Relaxed structures: LaScO3/SrTiO3 on GdScO3(001)

Each layer is strained to the substrate's lattice, and an alloy is one ordered cell. In a superlattice, the layers' middles were held while the interfaces relaxed.

A superlattice of the two layers (La11O72Sc11Sr13Ti13), relaxed in r2SCAN:
120
Lattice="5.601 0 0 0 5.601 0 0 0 47.8812" pbc="T T T"
Ti 2.745 2.767 0.038
Sc 0.022 5.556 0.063
O 3.992 1.265 0.411
O 4.336 3.971 0.417
O 0.465 0.114 2.106
La 5.551 2.604 2.058
O 2.352 2.891 2.052
La 2.831 5.404 2.052
O 3.92 1.117 3.721
O 4.474 3.918 3.718
Sc 2.811 2.797 4.136
Sc 5.585 5.6 4.144
O 1.125 1.677 4.54
O 1.673 4.473 4.529
La 2.736 0.209 6.194
O 3.316 2.658 6.196
La 0.061 3.01 6.197
O 5.082 5.457 6.203
O 1.139 1.665 7.838
O 1.662 4.465 7.838
Sc 0 0 8.263
Sc 2.8 2.8 8.263
O 3.939 1.136 8.688
O 4.462 3.936 8.688
O 0.519 0.14 10.329
La 5.54 2.589 10.329
O 2.281 2.94 10.329
La 2.862 5.389 10.329
O 3.939 1.136 11.969
O 4.462 3.936 11.969
Sc 0 0 12.395
Sc 2.8 2.8 12.395
O 1.139 1.665 12.82
O 1.662 4.465 12.82
La 2.739 0.212 14.46
O 3.32 2.661 14.46
La 0.061 3.012 14.46
O 5.082 5.461 14.46
O 1.137 1.664 16.097
O 1.658 4.465 16.1
Sc 5.595 0.003 16.527
Sc 2.8 2.8 16.528
O 3.934 1.133 16.957
O 4.46 3.938 16.967
O 0.503 0.143 18.59
La 5.533 2.597 18.62
O 2.293 2.928 18.586
La 2.852 5.391 18.609
O 3.92 1.125 20.26
O 4.464 3.915 20.327
Sc 0.02 0 20.64
Sc 2.76 2.789 20.642
O 1.065 1.716 21.024
O 1.63 4.441 20.994
Sr 2.76 0.158 22.692
La 0.032 2.999 22.665
O 3.188 2.743 22.757
O 5.269 5.507 22.765
O 1.291 1.481 24.432
O 1.466 4.23 24.44
Ti 5.556 0.138 24.639
Ti 2.834 2.927 24.641
O 4.152 1.335 24.856
O 4.251 4.129 24.854
Sr 2.775 0.039 26.628
O 2.6 2.786 26.588
Sr 5.592 2.844 26.619
O 0.235 5.586 26.587
O 4.263 1.415 28.4
O 4.21 4.232 28.402
Ti 5.528 0.022 28.512
Ti 2.713 2.818 28.531
O 1.458 1.38 28.653
O 1.413 4.168 28.655
Sr 2.782 0.002 30.482
O 5.463 0 30.461
O 2.975 2.799 30.464
Sr 5.574 2.804 30.475
O 1.4 1.401 32.304
O 1.4 4.201 32.304
Ti 0 0 32.4
Ti 2.8 2.8 32.4
O 4.201 1.4 32.496
O 4.201 4.2 32.496
O 0.139 0 34.335
Sr 2.799 0 34.335
Sr 0.002 2.8 34.335
O 2.661 2.801 34.335
O 4.201 1.4 36.174
O 4.201 4.2 36.174
Ti 0 0 36.27
Ti 2.8 2.8 36.27
O 1.4 1.401 36.366
O 1.4 4.201 36.366
Sr 2.802 0 38.205
O 5.462 0 38.205
O 2.94 2.8 38.205
Sr 5.599 2.801 38.205
O 1.376 1.467 40.031
O 1.428 4.264 40.032
Ti 2.794 2.706 40.143
Ti 0.008 5.505 40.152
O 4.156 1.401 40.251
O 4.243 4.199 40.253
O 0.179 0.045 42.071
Sr 0.006 2.72 42.067
O 2.622 2.841 42.083
Sr 2.798 5.523 42.069
O 4.185 1.428 43.861
O 4.215 4.215 43.867
Ti 2.817 2.709 44.01
Ti 5.593 5.504 44.03
O 1.413 1.446 44.155
O 1.405 4.238 44.158
Sr 2.798 0.002 45.911
O 5.351 0.014 45.906
Sr 0.007 2.79 45.909
O 3.065 2.783 45.991
O 1.269 1.628 47.752
O 1.663 4.348 47.759
